Relaxed crystal structures

Ca4Pd3Cu (Pmm2), relaxed in r2SCAN:
{"group": "Pmm2", "cell": {"a": 3.989, "b": 4.324, "c": 10.836}, "sites": [["Ca", "1a", 0, 0, 0], ["Ca", "1b", 0, 0.5, 0.2871], ["Ca", "1c", 0.5, 0, 0.503], ["Ca", "1d", 0.5, 0.5, 0.7781], ["Pd", "1a", 0, 0, 0.7216], ["Pd", "1b", 0, 0.5, 0.5638], ["Pd", "1c", 0.5, 0, 0.2055], ["Cu", "1d", 0.5, 0.5, 0.0787]]}

Ca8C (Fm-3m), relaxed in r2SCAN:
{"group": "Fm-3m", "cell": {"a": 10.997}, "sites": [["C", "4a", 0, 0, 0], ["Ca", "24e", 0.2315, 0, 0], ["Ca", "8c", 0.25, 0.25, 0.25]]}

Ca8N (Fm-3m), relaxed in r2SCAN:
{"group": "Fm-3m", "cell": {"a": 10.872}, "sites": [["N", "4a", 0, 0, 0], ["Ca", "24e", 0.2289, 0, 0], ["Ca", "8c", 0.25, 0.25, 0.25]]}

Cu8N (Fm-3m), relaxed in r2SCAN:
{"group": "Fm-3m", "cell": {"a": 7.384}, "sites": [["N", "4a", 0, 0, 0], ["Cu", "24e", 0.2606, 0, 0], ["Cu", "8c", 0.25, 0.25, 0.25]]}

Cu8C (Fm-3m), relaxed in r2SCAN:
{"group": "Fm-3m", "cell": {"a": 7.382}, "sites": [["C", "4a", 0, 0, 0], ["Cu", "24e", 0.2596, 0, 0], ["Cu", "8c", 0.25, 0.25, 0.25]]}

Ca4Pd3Cu (Pmm2), relaxed in revTPSS:
{"group": "Pmm2", "cell": {"a": 3.925, "b": 4.323, "c": 10.85}, "sites": [["Ca", "1a", 0, 0, 0], ["Ca", "1b", 0, 0.5, 0.2875], ["Ca", "1c", 0.5, 0, 0.5034], ["Ca", "1d", 0.5, 0.5, 0.7788], ["Pd", "1a", 0, 0, 0.7207], ["Pd", "1b", 0, 0.5, 0.5652], ["Pd", "1c", 0.5, 0, 0.2068], ["Cu", "1d", 0.5, 0.5, 0.0788]]}
